BaAl2Ge2O8 (P-3)

This crystal was modelled from SrAl2Ge2O8 (P-3; itself a constructed crystal) by replacing Sr by Ba.

We optimised the atoms and lattice with plane-wave r2SCAN in our DFT code, keeping the symmetry. We then ran the hybrid HSE06 (VASP) on the result.

Computing times, on virtual CPUs of a shared AMD EPYC server
Method | k-points | One run
r2SCAN (our DFT code) | 6×6×4 | 44 s on 1 CPU
SCAN (VASP) | 6×6×4 | not given
mTASK (VASP) | 6×6×4 | not given
DD-RSH-CAM (our DFT code) | 3×3×2 | 61 s on 1 CPU
HSE06 (VASP) | 3×3×2 | not given
HSE06+BSE (VASP) | 5×5×3 | not given
One run is the wall time to compute the 13-atom cell from scratch, at fixed geometry with those k-points, plus any analysis of its bands, orbitals and charges, which differs between methods. One run of DD-RSH-CAM (our DFT code) leaves out the run for its permittivity. Semilocal runs correct the energies, forces and stresses of HSE06 (VASP) for a coarse k-mesh, and a single run's time leaves them out. The time of a method with +BSE in its name includes its semilocal bands and screening, but not the run whose gap it borrows.

For the thermal conductivity, force constants were fitted to randomly displaced supercells, with k-meshes of their own, for the phonons' Boltzmann equation with three-phonon, four-phonon and isotope scattering. The crystal is perfect, ordered and at its 0 K volume, and conduction and scattering by electrons are left out. With r2SCAN or PBEsol, half of about 90 measured crystals came within a fifth and nine in ten within a factor of 2, not counting the softest and most anharmonic, for which no value is given. Heat that tunnels between modes is added, by Wigner's formula. Where vibrations are sensitive to thermal motion, as here, PBEsol has typically come out a sixth too low. A learned potential lacks long-range dipole forces, and is typically 10 to 25% from DFT. The HSE06 k-mesh is coarse, which can put its gap about 0.05 eV off.

The crystal is trigonal (P-3). Its primitive cell in POSCAR format:
BaAl2Ge2O8
1.0
5.4068 0 0
-2.7034 4.6824 0
0 0 8.0301
O Al Ge Ba
8 2 2 1
Direct
0.3333 0.6667 0.5008
0.6667 0.3333 0.4992
0.9996 0.4154 0.2041
0.0004 0.5846 0.7959
0.5846 0.5842 0.2041
0.4154 0.4158 0.7959
0.4158 0.0004 0.2041
0.5842 0.9996 0.7959
0.3333 0.6667 0.2888
0.6667 0.3333 0.7112
0.3333 0.6667 0.7126
0.6667 0.3333 0.2874
0 0 0

Method | Band gap (eV) | Formation energy (eV/atom) | Volume per atom (Å³) | Mean lattice thermal conductivity at 300 K (W/(m K))
r2SCAN | 4.72 | −2.676 | 15.64 | 3.28
HSE06 | 5.90 | n/a | n/a | n/a

In r2SCAN the gap is indirect; the valence edge is mainly O p. In VASP, PBEsol gives a mean lattice thermal conductivity at 300 K of 2.63 W/(m K) (while in our DFT code it gives 2.43 W/(m K)). The hybrid DD-RSH-CAM in our DFT code disagrees on the band gap, giving 8.58 eV. PBEsol in our DFT code disagrees on the mean lattice thermal conductivity at 300 K, giving 2.43 W/(m K). Excitons were added by the Bethe-Salpeter equation (HSE06+BSE, in VASP), on PBEsol bands moved rigidly to the gap of HSE06. In tests, such excitons' binding energies lay up to 35% above those of published calculations. The ions are held still. In a polar crystal their screening weakens the real binding, at times severalfold if it is well under 1 eV. The equation's k-mesh and limited bands can put its refractive index 5% off, or 10% near the absorption edge. HSE06's gap is often 1 to 3 eV too narrow in a wide-gap crystal, and about 1 eV in a thin film, which puts the excitons too low by as much, and an index up to 15% too high. In HSE06+BSE, the lowest direct exciton's binding energy is 1.05 eV, the lowest bright exciton's energy is 4.99 eV and the mean refractive index at 589 nm is 1.71. The binding energy counts from the smallest direct gap, and that exciton is bright.

At 0 K, r2SCAN finds no imaginary vibration at the zone centre.